Relaxed point defects in Sr7HfN6 (Pbcn)

Each is one defect in a periodic cell, named by the atoms that it adds and removes. Nearby atoms may have rearranged, and its site needn't be the most stable one. Unless it was free, the lattice is the bulk crystal's, which may come from another functional.

One interstitial H atom (HHf8N48Sr56, charge +1), loosely relaxed in r2SCAN:
113
Lattice="0 -13.4779 0 12.0039 -6.7389 0 0 0 13.9216" pbc="T T T"
N 10.06 -7.385 0.045
N 7.985 -17.501 0.07
N 10.061 -14.121 0.082
N 7.94 -10.754 0.059
Sr 5.571 -11.666 0.216
Sr 0.454 -8.297 0.21
Sr 5.56 -4.891 0.225
Sr 0.371 -1.673 0.205
H 1.509 -12.963 0.878
Sr 2.643 -10.759 1.647
Sr 3.442 -7.446 1.603
Sr 2.566 -4.115 1.614
Sr 3.546 -14.304 1.689
Sr 9.194 -15.765 1.805
Sr 8.826 -12.382 1.794
Sr 9.173 -9.027 1.791
Sr 8.816 -5.665 1.817
N 11.165 -10.983 2.031
N 11.176 -17.821 2.101
N 6.867 -14.408 2.093
N 6.878 -7.673 2.093
N 4.537 -11.924 2.731
N 1.515 -8.568 2.739
N 4.521 -5.193 2.736
N 1.468 -1.757 2.706
Sr 0.006 -6.449 3.449
Sr 6.029 -16.573 3.506
Hf 6.016 -13.172 3.485
Hf 0.02 -9.812 3.477
Sr 6.032 -9.819 3.505
Hf 6.008 -6.44 3.479
Hf 0.004 -3.046 3.458
Sr 11.973 -19.927 3.592
N 10.525 -15.309 4.194
N 7.509 -11.95 4.239
N 10.502 -8.589 4.227
N 7.504 -5.207 4.222
N 5.088 -14.43 4.812
N 0.897 -4.308 4.804
N 0.881 -11.016 4.884
N 5.133 -7.672 4.859
Sr 3.189 -12.388 5.164
Sr 2.814 -9.005 5.173
Sr 3.197 -5.652 5.152
Sr 2.799 -2.283 5.175
Sr 8.608 -14.202 5.349
Sr 9.429 -17.571 5.361
Sr 9.432 -10.839 5.373
Sr 8.569 -7.476 5.356
Sr 11.565 -15.018 6.732
Sr 6.443 -4.904 6.749
Sr 6.453 -11.639 6.766
Sr 11.543 -8.278 6.757
N 1.934 -14.109 6.9
N 4.054 -10.749 6.904
N 1.943 -7.364 6.898
N 4.05 -3.993 6.883
N 7.935 -16.201 7.021
N 10.068 -12.845 7.043
N 7.936 -9.472 7.03
N 10.067 -6.107 7.023
Sr 0.455 -5.193 7.15
Sr 5.541 -15.298 7.16
Sr 0.451 -11.933 7.192
Sr 5.541 -8.568 7.183
Sr 3.425 -12.744 8.586
Sr 2.567 -9.371 8.567
Sr 3.424 -6 8.557
Sr 2.581 -2.631 8.578
Sr 9.192 -17.935 8.751
Sr 8.809 -14.565 8.763
Sr 9.198 -11.195 8.77
Sr 8.795 -7.832 8.761
N 11.13 -15.92 9.054
N 6.881 -12.534 9.088
N 11.106 -9.181 9.069
N 6.885 -5.808 9.065
N 4.518 -15.022 9.708
N 1.491 -11.658 9.733
N 4.49 -8.272 9.707
N 1.491 -4.902 9.689
Hf 11.998 -17.148 10.443
Sr 5.988 -10.384 10.431
Sr 0.008 -7.017 10.401
Hf 5.988 -7.037 10.438
Sr 11.974 -7.03 10.4
Hf 0.007 -3.664 10.439
Sr 6.005 -3.648 10.417
Hf 5.991 -13.77 10.455
N 10.501 -18.381 11.185
N 7.478 -15.009 11.204
N 10.532 -11.651 11.187
N 7.466 -8.287 11.181
N 5.056 -12.546 11.821
N 0.885 -9.179 11.815
N 5.135 -5.796 11.827
N 0.9 -2.396 11.788
Sr 3.193 -14.58 12.116
Sr 2.8 -11.158 12.121
Sr 3.181 -7.8 12.124
Sr 2.826 -4.464 12.116
Sr 9.433 -16.098 12.304
Sr 8.588 -12.745 12.304
Sr 9.403 -9.382 12.294
Sr 8.537 -6.002 12.286
Sr 11.436 -18.685 13.673
Sr 6.472 -15.331 13.701
Sr 11.555 -11.988 13.675
Sr 6.428 -8.585 13.701
N 4.031 -9.486 13.836
N 1.955 -12.842 13.876
N 1.959 -6.097 13.861
N 4.055 -2.718 13.857

One interstitial H atom (HHf8N48Sr56, charge -1), loosely relaxed in r2SCAN:
113
Lattice="0 -13.4779 0 12.0039 -6.7389 0 0 0 13.9216" pbc="T T T"
N 10.094 -14.108 0.042
N 7.987 -10.741 0
N 10.038 -7.382 0.015
N 7.948 -17.483 0.088
Sr 5.576 -11.586 0.126
Sr 0.497 -8.256 0.122
Sr 5.551 -4.883 0.225
Sr 0.427 -1.55 0.253
Sr 2.623 -10.875 1.617
Sr 3.462 -7.513 1.595
Sr 2.598 -4.079 1.613
Sr 3.304 -14.09 1.722
Sr 9.222 -15.759 1.806
Sr 8.833 -12.412 1.777
Sr 9.194 -9.039 1.764
Sr 8.77 -5.675 1.852
N 11.053 -11.045 2.067
N 6.883 -7.7 2.109
N 7.007 -14.482 2.194
N 11.013 -17.929 2.354
N 4.746 -11.879 2.56
N 1.55 -8.702 2.699
N 4.527 -5.207 2.735
N 1.42 -1.947 2.683
H 2.061 -12.581 3.174
Sr 0.071 -6.462 3.272
Sr 6.011 -16.567 3.516
Hf 11.97 -16.509 3.531
Hf 6.05 -13.183 3.451
Hf 11.962 -9.869 3.47
Sr 6.041 -9.845 3.49
Hf 5.995 -6.46 3.484
Sr 11.984 -19.956 3.658
N 10.539 -15.116 4.021
N 7.477 -5.23 4.238
N 7.496 -11.952 4.281
N 10.503 -8.623 4.278
N 4.995 -14.372 4.773
N 0.9 -4.412 4.773
N 5.106 -7.686 4.858
Sr 3.208 -5.668 5.136
Sr 2.75 -2.299 5.1
Sr 3.229 -12.434 5.205
Sr 2.792 -9.042 5.218
Sr 9.485 -17.602 5.301
Sr 8.65 -14.173 5.289
N 0.545 -10.514 5.326
Sr 8.545 -7.502 5.349
Sr 9.439 -10.86 5.369
Sr 11.623 -15.129 6.665
Sr 6.492 -4.884 6.733
N 1.894 -14.092 6.818
Sr 6.489 -11.635 6.789
Sr 11.496 -8.267 6.826
N 4.083 -3.969 6.817
N 7.962 -16.167 6.951
N 4.085 -10.738 6.959
N 1.979 -7.359 6.953
N 9.984 -6.096 7.004
Sr 5.542 -15.278 7.094
N 10.05 -12.816 7.075
N 7.95 -9.454 7.062
Sr 0.46 -5.255 7.1
Sr 5.539 -8.559 7.18
Sr 0.375 -11.952 7.307
Sr 3.455 -5.946 8.548
Sr 2.589 -2.599 8.503
Sr 3.391 -12.718 8.598
Sr 2.559 -9.336 8.599
Sr 9.182 -17.872 8.74
Sr 8.828 -14.515 8.702
Sr 9.211 -11.153 8.785
Sr 8.79 -7.763 8.782
N 11.107 -15.945 9.021
N 6.95 -12.488 9.117
N 6.883 -5.703 9.096
N 11.08 -9.013 9.205
N 4.535 -14.979 9.613
N 1.504 -4.814 9.62
N 1.448 -11.653 9.749
N 4.522 -8.207 9.674
Sr 0.019 -6.981 10.288
Hf 5.991 -13.735 10.422
Sr 5.984 -10.343 10.426
Hf 6 -6.974 10.437
Hf 0.017 -3.621 10.436
Hf 11.991 -17.099 10.456
Sr 5.981 -3.593 10.475
Sr 11.999 -6.969 10.679
N 10.559 -11.649 11.14
N 7.437 -14.979 11.237
N 7.476 -8.224 11.177
N 10.517 -18.296 11.283
N 5.031 -12.492 11.731
N 0.94 -9.03 11.693
N 5.109 -5.76 11.823
N 0.894 -2.502 11.9
Sr 2.78 -11.158 12.105
Sr 3.219 -7.774 12.08
Sr 2.803 -4.424 12.145
Sr 3.191 -14.533 12.163
Sr 9.393 -16.079 12.318
Sr 8.613 -12.728 12.267
Sr 9.432 -9.342 12.251
Sr 8.561 -5.953 12.323
Sr 11.552 -11.901 13.664
Sr 6.477 -8.538 13.681
Sr 6.451 -15.276 13.781
N 1.868 -12.837 13.768
N 4.089 -9.425 13.769
Sr 11.49 -18.671 13.857
N 1.935 -6.086 13.905
N 4.076 -2.704 13.867

One interstitial H atom (HHf8N48Sr56, atomic moments summing to 0.7 μB), loosely relaxed in r2SCAN:
113
Lattice="0 -13.4779 0 12.0039 -6.7389 0 0 0 13.9216" pbc="T T T"
N 10.094 -14.105 0.048
N 7.979 -10.749 0.002
N 10.033 -7.387 0.013
N 7.948 -17.477 0.093
Sr 5.578 -11.608 0.115
Sr 0.493 -8.253 0.117
Sr 5.552 -4.886 0.227
Sr 0.418 -1.559 0.255
Sr 2.608 -10.867 1.597
Sr 3.462 -7.507 1.599
Sr 2.597 -4.073 1.615
Sr 3.302 -14.104 1.704
Sr 9.222 -15.759 1.805
Sr 8.841 -12.41 1.772
Sr 9.195 -9.04 1.766
Sr 8.77 -5.678 1.85
N 11.063 -11.038 2.059
N 6.882 -7.708 2.117
N 7.006 -14.477 2.199
N 11.019 -17.927 2.346
N 4.724 -11.882 2.553
N 1.549 -8.702 2.698
N 4.525 -5.208 2.735
N 1.422 -1.928 2.692
H 2.109 -12.548 3.173
Sr 0.069 -6.457 3.278
Hf 6.051 -13.179 3.449
Sr 6.001 -16.572 3.517
Hf 11.972 -16.512 3.528
Hf 11.963 -9.866 3.469
Sr 6.023 -9.831 3.49
Hf 5.995 -6.457 3.483
Sr 11.963 -19.951 3.663
N 10.545 -15.124 4.026
N 7.474 -5.226 4.234
N 7.488 -11.948 4.276
N 10.501 -8.631 4.285
N 4.996 -14.355 4.769
N 0.907 -4.406 4.769
N 5.109 -7.692 4.854
Sr 3.213 -5.662 5.141
Sr 2.757 -2.302 5.099
Sr 3.213 -12.431 5.222
Sr 2.793 -9.036 5.22
Sr 9.479 -17.606 5.301
Sr 8.657 -14.169 5.29
N 0.558 -10.531 5.319
Sr 9.435 -10.856 5.377
Sr 8.548 -7.493 5.352
Sr 11.627 -15.127 6.663
Sr 6.488 -4.881 6.736
N 1.903 -14.082 6.815
Sr 6.491 -11.64 6.79
Sr 11.497 -8.263 6.827
N 4.083 -3.955 6.817
N 7.958 -16.163 6.94
N 4.086 -10.742 6.956
N 1.982 -7.355 6.952
N 9.986 -6.09 7.006
Sr 5.543 -15.269 7.102
N 10.061 -12.822 7.069
N 7.941 -9.457 7.057
Sr 0.468 -5.246 7.098
Sr 5.535 -8.554 7.182
Sr 0.37 -11.95 7.324
Sr 3.46 -5.943 8.55
Sr 2.585 -2.595 8.506
Sr 3.391 -12.716 8.611
Sr 2.556 -9.335 8.6
Sr 9.175 -17.871 8.746
Sr 8.826 -14.521 8.7
Sr 9.216 -11.157 8.783
Sr 8.79 -7.767 8.781
N 11.111 -15.951 9.014
N 6.954 -12.494 9.114
N 6.877 -5.708 9.096
N 11.081 -9.018 9.2
N 4.534 -14.975 9.617
N 1.509 -4.813 9.62
N 4.52 -8.212 9.679
N 1.446 -11.658 9.757
Sr 0.025 -6.984 10.287
Hf 5.996 -13.735 10.424
Sr 5.99 -10.34 10.412
Hf 5.998 -6.978 10.443
Hf 0.02 -3.621 10.436
Hf 11.988 -17.101 10.458
Sr 5.979 -3.596 10.476
Sr 11.991 -6.972 10.676
N 10.561 -11.652 11.133
N 7.437 -14.981 11.237
N 7.477 -8.228 11.178
N 10.511 -18.296 11.284
N 5.03 -12.483 11.726
N 0.946 -9.035 11.693
N 5.107 -5.765 11.829
N 0.892 -2.5 11.902
Sr 2.772 -11.167 12.098
Sr 3.22 -7.778 12.086
Sr 2.799 -4.428 12.144
Sr 3.188 -14.541 12.16
Sr 9.431 -9.346 12.249
Sr 9.393 -16.082 12.317
Sr 8.623 -12.736 12.264
Sr 8.554 -5.953 12.326
Sr 11.561 -11.899 13.655
Sr 6.484 -8.544 13.687
Sr 6.455 -15.277 13.78
N 1.868 -12.843 13.769
N 4.089 -9.44 13.782
Sr 11.483 -18.678 13.851
N 1.942 -6.087 13.912
N 4.08 -2.703 13.871

La in place of one Sr atom (Hf8LaN48Sr55, charge +1), loosely relaxed in r2SCAN:
112
Lattice="0 -13.4779 0 12.0039 -6.7389 0 0 0 13.9216" pbc="T T T"
N 7.955 -17.496 0.078
N 10.065 -14.133 0.058
N 7.945 -10.756 0.064
N 10.058 -7.379 0.066
Sr 5.552 -11.655 0.196
Sr 0.458 -8.287 0.207
Sr 5.556 -4.912 0.207
Sr 0.449 -1.533 0.211
Sr 3.422 -14.214 1.603
Sr 2.585 -10.842 1.587
Sr 3.424 -7.481 1.614
Sr 2.581 -4.106 1.594
Sr 9.205 -15.778 1.798
Sr 8.808 -12.41 1.798
Sr 9.192 -9.033 1.794
Sr 8.813 -5.671 1.809
N 11.133 -17.808 2.143
N 6.888 -14.437 2.128
N 11.111 -11.083 2.135
N 6.88 -7.683 2.118
N 4.511 -11.944 2.731
N 4.507 -5.197 2.745
N 1.489 -1.841 2.741
N 1.495 -8.603 2.755
Sr 12.001 -19.961 3.494
Sr 5.996 -16.57 3.486
Hf 5.995 -13.188 3.483
Hf 0.002 -9.825 3.507
Sr 5.996 -9.83 3.475
Hf 11.996 -9.818 3.478
Sr 0.006 -6.473 3.5
Hf 5.993 -6.443 3.489
N 10.522 -15.315 4.224
N 7.477 -11.945 4.227
N 10.505 -8.569 4.207
N 7.487 -5.213 4.243
N 5.08 -14.393 4.872
N 0.839 -11.049 4.949
N 5.116 -7.668 4.871
N 0.853 -4.265 4.906
Sr 3.229 -12.355 5.124
Sr 2.832 -8.991 5.171
Sr 3.179 -5.619 5.168
Sr 2.79 -2.252 5.155
Sr 9.421 -17.569 5.335
Sr 8.58 -14.217 5.348
Sr 9.431 -10.864 5.327
Sr 8.584 -7.474 5.347
Sr 6.474 -11.631 6.743
Sr 11.509 -8.417 6.735
Sr 6.418 -4.9 6.732
Sr 11.542 -15.037 6.764
N 1.816 -14.015 6.869
N 4.071 -10.742 6.879
N 1.937 -7.378 6.895
N 4.037 -3.962 6.892
N 7.96 -16.227 7.021
N 10.045 -12.846 7.024
N 8 -9.445 7.024
N 10.211 -6.083 7.04
La 0.46 -12.038 7.146
Sr 5.579 -15.301 7.175
Sr 5.582 -8.569 7.178
Sr 0.447 -5.242 7.193
Sr 3.478 -12.7 8.572
Sr 2.583 -9.352 8.563
Sr 3.431 -5.994 8.567
Sr 2.564 -2.624 8.576
Sr 9.183 -17.917 8.772
Sr 8.804 -14.551 8.756
Sr 9.196 -11.196 8.766
Sr 8.828 -7.824 8.79
N 6.904 -5.806 9.035
N 11.084 -15.896 9.096
N 6.877 -12.53 9.065
N 11.114 -9.16 9.099
N 1.432 -11.648 9.575
N 4.504 -14.996 9.666
N 4.531 -8.27 9.686
N 1.499 -4.894 9.691
Hf 11.995 -17.141 10.43
Hf 5.993 -13.765 10.437
Hf 6.015 -7.025 10.428
Sr 5.998 -3.64 10.436
Sr 6.013 -10.379 10.455
Sr 0.009 -7.023 10.465
Sr 12 -7.032 10.467
Hf 0.007 -3.668 10.454
N 10.518 -18.386 11.183
N 7.473 -15.011 11.187
N 10.529 -11.655 11.195
N 7.5 -8.267 11.176
N 5.087 -12.518 11.784
N 0.913 -9.183 11.796
N 5.128 -5.786 11.795
N 0.891 -2.429 11.821
Sr 3.193 -14.566 12.123
Sr 2.806 -11.182 12.12
Sr 3.207 -7.819 12.114
Sr 2.812 -4.456 12.118
Sr 9.419 -16.116 12.304
Sr 8.587 -12.75 12.311
Sr 9.43 -9.379 12.312
Sr 8.58 -6.004 12.315
Sr 11.546 -18.68 13.721
Sr 6.462 -15.323 13.718
Sr 11.56 -11.956 13.727
Sr 6.459 -8.577 13.712
N 1.943 -12.838 13.839
N 4.06 -9.479 13.844
N 1.955 -6.118 13.851
N 4.062 -2.735 13.853

La in place of one Sr atom (Hf8LaN48Sr55, charge +1), relaxed in HSE06:
112
Lattice="0 -13.4779 0 12.0039 -6.7389 0 0 0 13.9216" pbc="T T T"
N 10.068 -7.378 0.044
N 7.952 -17.493 0.072
N 10.082 -14.126 0.061
N 7.929 -10.763 0.055
Sr 5.583 -11.718 0.203
Sr 0.464 -8.293 0.2
Sr 5.553 -4.926 0.21
Sr 0.431 -1.531 0.206
Sr 3.42 -14.215 1.6
Sr 3.419 -7.479 1.594
Sr 2.578 -4.104 1.614
Sr 2.578 -10.846 1.663
Sr 9.213 -15.761 1.801
Sr 8.821 -12.397 1.794
Sr 9.189 -9.023 1.775
Sr 8.799 -5.665 1.797
N 11.135 -17.815 2.126
N 6.89 -14.415 2.101
N 11.126 -11.032 2.083
N 6.837 -7.696 2.061
N 4.536 -11.944 2.707
N 1.5 -8.591 2.719
N 4.507 -5.222 2.726
N 1.457 -1.787 2.708
Sr 5.996 -16.578 3.481
Hf 6.005 -13.192 3.478
Hf 0.009 -9.819 3.484
Sr 6.014 -9.84 3.501
Hf 11.999 -9.805 3.463
Sr 0.011 -6.457 3.458
Hf 5.993 -6.462 3.464
Sr 11.966 -19.938 3.564
N 10.534 -15.311 4.217
N 7.484 -11.954 4.234
N 10.506 -8.595 4.235
N 7.482 -5.225 4.21
N 5.099 -14.427 4.83
N 5.121 -7.695 4.838
N 0.898 -4.309 4.813
N 0.895 -11.039 4.865
Sr 3.206 -12.391 5.183
Sr 2.808 -9.019 5.172
Sr 3.205 -5.648 5.154
Sr 2.798 -2.278 5.161
Sr 9.411 -17.581 5.34
Sr 8.605 -14.207 5.348
Sr 9.414 -10.843 5.357
Sr 8.584 -7.475 5.362
Sr 11.557 -15.013 6.756
Sr 6.456 -11.644 6.763
Sr 11.548 -8.276 6.779
Sr 6.451 -4.901 6.754
N 1.936 -14.101 6.896
N 4.059 -10.746 6.924
N 1.946 -7.37 6.892
N 4.063 -3.993 6.884
N 7.952 -16.205 7.022
N 10.066 -12.839 7.036
N 7.938 -9.474 7.04
N 10.076 -6.095 7.014
Sr 0.459 -5.202 7.142
Sr 5.558 -15.302 7.152
Sr 0.458 -11.933 7.177
Sr 5.547 -8.566 7.157
Sr 3.418 -12.74 8.588
Sr 2.584 -9.358 8.575
Sr 3.417 -5.99 8.557
Sr 2.598 -2.629 8.556
Sr 9.203 -17.926 8.744
Sr 8.801 -14.549 8.755
Sr 9.21 -11.189 8.761
Sr 8.798 -7.818 8.759
N 11.135 -15.896 9.082
N 6.889 -12.543 9.078
N 11.102 -9.146 9.102
N 6.901 -5.779 9.076
N 4.531 -15.008 9.691
N 4.514 -8.239 9.68
N 1.486 -4.887 9.684
N 1.516 -11.641 9.791
Sr 5.996 -10.357 10.381
Sr 0.014 -7.003 10.413
Hf 6 -7.011 10.436
Hf 0.007 -3.652 10.444
Sr 6.01 -3.631 10.435
Hf 12 -17.139 10.457
Hf 5.979 -13.742 10.45
Sr 11.996 -7.017 10.467
N 10.514 -18.364 11.208
N 7.446 -14.968 11.238
N 10.546 -11.651 11.186
N 7.465 -8.269 11.191
N 4.99 -12.461 11.743
N 0.95 -9.223 11.825
N 5.113 -5.783 11.81
N 0.887 -2.424 11.827
Sr 3.19 -14.617 12.088
Sr 3.196 -7.79 12.092
Sr 2.807 -4.46 12.131
La 2.822 -11.198 12.159
Sr 9.396 -16.108 12.313
Sr 8.623 -12.749 12.311
Sr 9.412 -9.378 12.295
Sr 8.568 -6.005 12.31
Sr 11.511 -18.673 13.719
Sr 6.458 -15.352 13.736
N 1.991 -12.732 13.715
Sr 11.575 -11.95 13.707
N 3.978 -9.592 13.734
Sr 6.421 -8.633 13.679
N 1.963 -6.119 13.854
N 4.045 -2.72 13.867

La in place of one Sr atom (Hf8LaN48Sr55, atomic moments summing to 0.2 μB), relaxed in HSE06:
112
Lattice="0 -13.4779 0 12.0039 -6.7389 0 0 0 13.9216" pbc="T T T"
N 7.924 -10.773 0.045
N 10.064 -7.394 0.041
N 7.949 -17.506 0.07
N 10.084 -14.134 0.071
Sr 5.577 -11.717 0.171
Sr 0.469 -8.288 0.179
Sr 5.55 -4.93 0.202
Sr 0.429 -1.535 0.192
Sr 3.402 -14.22 1.607
Sr 3.411 -7.485 1.597
Sr 2.59 -4.11 1.622
Sr 2.589 -10.854 1.663
Sr 9.223 -15.781 1.812
Sr 8.804 -12.411 1.794
Sr 9.19 -9.043 1.776
Sr 8.784 -5.682 1.801
N 6.931 -14.458 2.141
N 11.095 -11.049 2.091
N 6.858 -7.711 2.067
N 11.103 -17.85 2.158
N 4.553 -11.974 2.669
N 1.488 -8.618 2.692
N 4.52 -5.244 2.714
N 1.437 -1.809 2.688
Sr 0.012 -6.475 3.445
Sr 5.997 -16.601 3.496
Hf 6.004 -13.219 3.476
Sr 6.014 -9.864 3.477
Hf 0.011 -9.844 3.483
Hf 11.994 -9.83 3.462
Hf 5.993 -6.489 3.465
Sr 11.969 -19.956 3.579
N 10.549 -15.33 4.229
N 7.47 -5.256 4.237
N 7.463 -11.974 4.258
N 10.517 -8.62 4.262
N 5.063 -14.445 4.814
N 5.091 -7.734 4.809
N 0.928 -4.342 4.781
N 0.916 -11.053 4.858
Sr 3.214 -5.664 5.143
Sr 3.209 -12.409 5.187
Sr 2.794 -9.031 5.168
Sr 2.783 -2.289 5.158
Sr 9.407 -17.588 5.335
Sr 8.616 -14.213 5.338
Sr 9.4 -10.848 5.354
Sr 8.593 -7.484 5.363
Sr 11.557 -15.017 6.755
Sr 6.458 -11.646 6.777
Sr 11.539 -8.277 6.803
Sr 6.457 -4.897 6.773
N 1.926 -14.108 6.9
N 4.059 -10.755 6.927
N 1.943 -7.376 6.892
N 4.064 -3.998 6.873
N 7.95 -16.199 7.012
N 10.071 -12.835 7.034
N 7.933 -9.471 7.044
N 10.075 -6.091 7.012
Sr 5.554 -15.302 7.137
Sr 5.539 -8.571 7.135
Sr 0.463 -5.205 7.115
Sr 0.455 -11.932 7.168
Sr 3.406 -12.733 8.598
Sr 2.591 -9.354 8.578
Sr 3.405 -5.983 8.553
Sr 2.612 -2.628 8.558
Sr 9.213 -17.913 8.743
Sr 8.793 -14.537 8.747
Sr 9.219 -11.178 8.762
Sr 8.783 -7.806 8.768
N 11.113 -15.882 9.082
N 6.924 -12.529 9.088
N 11.068 -9.114 9.134
N 6.93 -5.747 9.1
N 4.55 -14.99 9.669
N 4.524 -8.209 9.651
N 1.47 -4.863 9.652
N 1.494 -11.625 9.774
Hf 5.982 -13.717 10.447
Sr 5.99 -10.338 10.355
Sr 0.007 -6.985 10.396
Hf 5.998 -6.985 10.434
Hf 0.008 -3.629 10.443
Sr 6.01 -3.611 10.449
Hf 11.993 -17.113 10.455
Sr 11.987 -7.002 10.486
N 10.522 -18.335 11.236
N 10.561 -11.631 11.203
N 7.446 -8.251 11.206
N 7.425 -14.942 11.276
N 4.95 -12.424 11.695
N 0.971 -9.186 11.795
N 5.09 -5.763 11.798
N 0.916 -2.411 11.815
Sr 3.202 -14.606 12.083
La 2.804 -11.183 12.145
Sr 3.205 -7.774 12.085
Sr 2.8 -4.446 12.13
Sr 9.382 -16.104 12.316
Sr 8.64 -12.753 12.305
Sr 9.4 -9.374 12.283
Sr 8.576 -6.003 12.305
Sr 11.499 -18.684 13.744
N 1.985 -12.726 13.708
Sr 11.571 -11.953 13.715
N 3.977 -9.585 13.73
Sr 6.423 -8.634 13.687
Sr 6.465 -15.359 13.767
N 1.963 -6.111 13.859
N 4.049 -2.713 13.872
